Relaxed structures: I4/mmm In(001) on I4/mmm WSi2(001)

1 cell of In(001) on 1 of WSi2(001), with [010] along [100]; the film is strained by −3.1% and −3.1% in the plane and +6.8% along its normal. The learned potential PET-MAD placed the film on the substrate, for up to three pairs of terminations. DFT then relaxed up to 6 Å on each side of the interface, with the rest of the substrate held and the rest of the film rigid, and the same atoms of each slab alone.

The interface (In5Si6W3), relaxed in r2SCAN+rVV10:
14
Lattice="3.2036 0 0 0 3.2036 0 0 0 35.84" pbc="T T F"
Si 1.607 1.6 6.825
W 0.003 3.203 8.102
Si 1.605 1.6 9.352
Si 0.001 3.203 10.657
W 1.602 1.602 11.947
Si 3.201 0.001 13.245
Si 1.597 1.603 14.563
W 3.196 0.002 15.846
Si 1.595 1.603 17.116
In 0.018 3.199 18.962
In 1.903 1.527 21.491
In 0.166 0.009 24.088
In 1.767 1.603 26.56
In 0.165 0.004 29.03

The strained slab of I4/mmm In(001) alone (In5), relaxed in r2SCAN+rVV10:
5
Lattice="3.2036 0 0 0 3.2036 0 0 0 23.04" pbc="T T F"
In 0.094 3.191 6.472
In 1.702 1.599 9.037
In 0.136 0.01 11.508
In 1.737 1.603 13.981
In 0.135 0.005 16.451
